Relaxed structures from a DFT study of the aqueous equilibrium [Zn(C2H3O2)(H2O)5]⁺ + C2H3O2⁻ ⇌ [Zn(C2H3O2)2(H2O)4] + H2O; ligand, in any protonation state: acetate

They can include metastable forms and fragments. Learned potentials proposed many of the starting structures.

A dissolved species (4 C, 14 H, 8 O and 1 Zn atoms, singlet), relaxed in B3LYP-D4 in a continuum of water:
27
pbc="F F F"
Zn -0.038 0.031 -0.022
O -0.661 0.574 1.866
C -0.977 -0.176 2.851
C -1.376 0.528 4.13
O -0.968 -1.434 2.809
H -1.668 -0.185 4.911
H -2.21 1.218 3.926
H -0.53 1.137 4.486
O 0.403 -0.291 -2.008
C 1.543 -0.477 -2.553
C 1.545 -0.696 -4.051
O 2.633 -0.486 -1.922
H 2.56 -0.846 -4.437
H 1.086 0.175 -4.547
H 0.923 -1.572 -4.292
O -0.218 -2.07 0.391
O 2.024 -0.066 0.58
O -2.138 0.091 -0.657
O 0.169 2.185 -0.395
H -0.944 -2.475 -0.108
H 2.351 0.795 0.884
H -2.662 0.743 -0.165
H -0.103 2.443 -1.29
H -0.543 -1.989 1.34
H -2.25 0.327 -1.592
H 2.419 -0.208 -0.335
H -0.372 2.726 0.202

A dissolved species (4 C, 12 H, 7 O and 1 Zn atoms, singlet), relaxed in B3LYP-D4 in a continuum of water:
24
pbc="F F F"
Zn -0.123 0.271 0.344
O -1.736 -1.036 -0.372
C -2.42 -0.739 0.655
C -3.766 -1.375 0.881
O -1.945 0.079 1.506
H -4.392 -0.756 1.536
H -3.604 -2.349 1.375
H -4.273 -1.562 -0.075
O 1.254 0.277 -1.136
C 2.316 -0.428 -1.258
C 3.175 -0.134 -2.468
O 2.668 -1.315 -0.44
H 3.999 -0.853 -2.56
H 3.588 0.883 -2.371
H 2.556 -0.15 -3.378
O -1.053 1.946 -0.708
O 0.804 -1.36 1.384
O 0.819 1.646 1.693
H -1.691 2.427 -0.157
H -0.421 2.618 -1.009
H 1.613 -1.453 0.793
H 1.137 -1.095 2.256
H 1.313 2.352 1.244
H 0.184 2.108 2.265

A dissolved species (4 C, 10 H, 6 O and 1 Zn atoms, singlet), relaxed in B3LYP-D4 in a continuum of water:
21
pbc="F F F"
Zn -0.249 0.255 0.463
O -0.991 -1.682 0.686
C 0.146 -2.234 0.489
C 0.254 -3.733 0.547
O 1.154 -1.506 0.265
H 0.081 -4.058 1.586
H 1.242 -4.077 0.219
H -0.533 -4.188 -0.073
O -0.377 0.628 -1.74
C 0.451 1.569 -1.564
C 0.905 2.433 -2.708
O 0.885 1.802 -0.385
H 1.961 2.712 -2.587
H 0.746 1.932 -3.671
H 0.309 3.361 -2.693
O 0.403 0.611 2.445
O -2.107 1.235 0.744
H -2.118 2.153 0.426
H 0.206 1.503 2.776
H -2.395 1.281 1.67
H 0.027 0.004 3.104

A dissolved species (4 C, 8 H, 5 O and 1 Zn atoms, singlet), relaxed in B3LYP-D4 in a continuum of water:
18
pbc="F F F"
Zn -0.218 -0.11 -0.461
O 1.602 -1.114 -0.333
C 2.221 -0.089 -0.779
C 3.715 -0.108 -0.917
O 1.544 0.944 -1.072
H 4.148 0.109 0.074
H 4.056 0.66 -1.623
H 4.062 -1.103 -1.225
O -1.249 1.12 0.87
C -1.844 0.108 1.371
C -2.861 0.286 2.46
O -1.576 -1.043 0.904
H -2.604 1.145 3.094
H -2.957 -0.627 3.06
H -3.833 0.493 1.982
O -1.167 -0.429 -2.234
H -2.139 -0.395 -2.204
H -0.901 0.153 -2.967

A dissolved species (4 C, 12 H, 7 O and 1 Zn atoms, singlet), relaxed in B3LYP-D4 in a continuum of water:
24
pbc="F F F"
Zn -0.119 0.318 0.313
O -1.702 -1.008 -0.397
C -2.414 -0.707 0.611
C -3.754 -1.361 0.814
O -1.971 0.127 1.461
H -4.412 -0.734 1.43
H -3.591 -2.314 1.344
H -4.229 -1.588 -0.15
O 1.234 0.237 -1.195
C 2.322 -0.433 -1.267
C 3.158 -0.219 -2.51
O 2.719 -1.228 -0.377
H 4.02 -0.896 -2.537
H 3.512 0.825 -2.525
H 2.536 -0.365 -3.406
O -1.018 1.99 -0.746
O 0.84 -1.234 1.428
O 0.834 1.769 1.569
H -1.757 2.398 -0.267
H -0.407 2.718 -0.942
H 1.661 -1.33 0.854
H 1.146 -0.955 2.305
H 0.292 2.555 1.748
H 1.098 1.434 2.441

A dissolved species with 12 outer waters (4 C, 36 H, 19 O and 1 Zn atoms, singlet), relaxed in B3LYP-D4 in a continuum of water:
60
pbc="F F F"
Zn 0.727 -0.522 0.629
O -0.428 -2.234 -0.084
C -1.276 -2.168 0.857
C -2.463 -3.087 0.886
O -1.129 -1.278 1.754
H -2.757 -3.308 1.92
H -2.264 -4.012 0.33
H -3.302 -2.561 0.4
O 2.179 -0.386 -0.811
C 3.411 -0.724 -0.705
C 4.305 -0.394 -1.877
O 3.884 -1.299 0.308
H 5.329 -0.747 -1.714
H 4.309 0.697 -2.031
H 3.893 -0.849 -2.791
O -0.621 0.743 -0.394
O 1.842 -1.832 1.913
O 1.349 1.04 1.862
H -1.397 0.95 0.18
H -0.273 1.614 -0.715
H 2.733 -1.706 1.493
H 1.875 -1.426 2.807
H 0.966 1.945 1.729
H 1.308 0.8 2.815
O -4.645 0.518 -0.588
H -4.022 0.683 0.158
H -5.463 0.972 -0.34
O 0.298 3.046 -1.499
H -0.542 3.329 -1.943
H 0.765 2.459 -2.143
O 6.492 -2.09 0.599
H 5.567 -1.768 0.468
H 6.971 -1.325 0.951
O -1.194 -0.173 -2.939
H -1.052 0.058 -1.991
H -1.212 -1.158 -2.949
O -2.712 0.918 1.342
H -2.734 1.584 2.046
H -2.306 0.114 1.733
O 0.411 3.497 1.231
H 0.444 3.434 0.249
H 1.03 4.206 1.464
O 1.371 1.032 -3.061
H 0.505 0.603 -3.232
H 1.72 0.523 -2.292
O -1.09 -2.932 -2.64
H -1.953 -3.371 -2.65
H -0.878 -2.803 -1.684
O -2.085 3.734 -2.655
H -2.598 4.327 -2.086
H -2.632 2.907 -2.729
O -3.464 1.402 -2.948
H -2.713 0.771 -3.042
H -3.91 1.125 -2.113
O 1.361 -0.334 4.226
H 1.829 -0.204 5.064
H 0.463 -0.683 4.457
O -1.132 -1.412 4.469
H -1.827 -0.833 4.817
H -1.265 -1.414 3.491

A dissolved species with 12 outer waters (4 C, 38 H, 20 O and 1 Zn atoms, singlet), relaxed in B3LYP-D4 in a continuum of water:
63
pbc="F F F"
Zn -1.046 -0.559 -0.477
O -1.742 0.257 1.388
C -1.878 -0.378 2.491
C -1.907 0.441 3.758
O -1.961 -1.633 2.553
H -2.284 -0.142 4.607
H -2.514 1.347 3.614
H -0.877 0.766 3.977
O -0.37 -1.245 -2.362
C 0.802 -1.663 -2.651
C 1.147 -1.777 -4.117
O 1.665 -1.953 -1.779
H 2.086 -2.324 -4.268
H 1.255 -0.758 -4.526
H 0.328 -2.264 -4.664
O -1.681 -2.539 0.095
O 0.777 -1.04 0.535
O -2.941 -0.167 -1.335
O -0.145 1.313 -1.027
H -2.538 -2.769 -0.296
H 1.234 -0.22 0.844
H -3.382 0.594 -0.879
H -0.604 1.809 -1.748
H -1.861 -2.356 1.061
H -2.866 0.058 -2.287
H 1.282 -1.388 -0.251
H -0.175 1.91 -0.244
O -1.468 2.689 -2.981
H -1.73 1.87 -3.468
H -0.877 3.175 -3.576
O 4.077 -0.617 -1.619
H 3.293 -1.196 -1.744
H 4.437 -0.86 -0.733
O -2.03 0.203 -3.913
H -1.343 -0.406 -3.538
H -2.314 -0.174 -4.758
O 2.666 1.704 -1.176
H 1.724 1.48 -1.332
H 3.175 0.879 -1.374
O 1.623 -2.661 2.657
H 1.204 -2.181 1.908
H 0.912 -2.757 3.331
O -0.483 -2.859 4.494
H -0.792 -3.77 4.613
H -1.129 -2.448 3.869
O -2.34 3.9 -0.6
H -2.074 3.568 -1.487
H -2.693 4.791 -0.744
O -0.572 2.748 1.302
H -1.178 3.321 0.787
H -1.093 1.932 1.488
O -3.88 1.782 0.308
H -3.239 1.361 0.915
H -3.42 2.601 0.012
O 3.432 -0.579 2.909
H 2.804 -1.341 2.928
H 2.916 0.146 2.495
O 5.147 -1.212 0.866
H 4.535 -1.006 1.621
H 5.351 -2.155 0.96
O 1.984 1.307 1.448
H 2.352 1.54 0.559
H 1.222 1.905 1.562
